Relaxed surfaces of HfO2 (I41/amd)

Miller indices refer to the conventional cell with roughly a = 4.0 Å, c = 10.5 Å. A slab's termination, or an adsorbate's site, needn't be the most stable one. Unless it was free, the lattice is the bulk crystal's, which may come from another functional.

A (101) slab (4 Hf and 8 O atoms), relaxed in r2SCAN:
12
Lattice="3.9926 0 0 -1.9963 5.6383 0 0 0 21.1767" pbc="T T F"
O 1.996 2.519 7.546
O 0 4.794 8.297
Hf 1.996 4.222 8.479
O 0 0.699 8.941
Hf 1.996 1.186 9.006
O 1.996 3.117 10.081
O 1.996 0.746 11.096
Hf 1.996 2.677 12.171
O 0 3.164 12.236
Hf 0 5.279 12.697
O 1.996 4.708 12.88
O 1.996 1.344 13.631

A (101) slab with F added as an adsorbate (1 F, 8 Hf and 16 O atoms, net moment 1 μB), relaxed in r2SCAN with the first 12 atoms held:
25
Lattice="1.9963 5.6383 0 -7.9852 0 0 0 0 21.1767" pbc="T T F"
O -5.989 2.519 6.296
O -1.996 2.519 6.296
O -3.993 4.794 7.047
O 0 4.794 7.047
Hf -5.989 4.222 7.229
Hf -1.996 4.222 7.229
O -3.993 0.699 7.691
O 0 0.699 7.691
Hf -5.989 1.186 7.756
Hf -1.996 1.186 7.756
O -5.989 3.117 8.831
O -1.996 3.117 8.831
O -2.001 0.741 9.827
O -5.974 0.764 10.053
Hf -5.994 2.749 10.832
Hf -1.975 2.682 10.913
O -3.983 3.186 10.948
O 0.003 3.179 10.884
Hf -0.003 5.287 11.451
O -6.022 4.692 11.624
O -1.949 4.671 11.656
Hf -3.976 5.084 11.846
O -6.033 1.419 12.342
O -1.974 1.36 12.364
F -4.008 4.6 13.686

A (101) slab (8 Hf and 16 O atoms), relaxed in r2SCAN with the first 12 atoms held:
24
Lattice="1.9963 5.6383 0 -7.9852 0 0 0 0 21.1767" pbc="T T F"
O -5.989 2.519 6.296
O -1.996 2.519 6.296
O -3.993 4.794 7.047
O 0 4.794 7.047
Hf -5.989 4.222 7.229
Hf -1.996 4.222 7.229
O -3.993 0.699 7.691
O 0 0.699 7.691
Hf -5.989 1.186 7.756
Hf -1.996 1.186 7.756
O -5.989 3.117 8.831
O -1.996 3.117 8.831
O -5.992 0.748 9.847
O -1.998 0.748 9.848
Hf -5.991 2.681 10.922
Hf -1.999 2.68 10.921
O -3.995 3.168 10.986
O -0.003 3.168 10.986
Hf -3.996 5.283 11.45
Hf -0.004 5.283 11.451
O -5.992 4.71 11.633
O -2 4.71 11.633
O -5.991 1.349 12.382
O -1.999 1.349 12.383
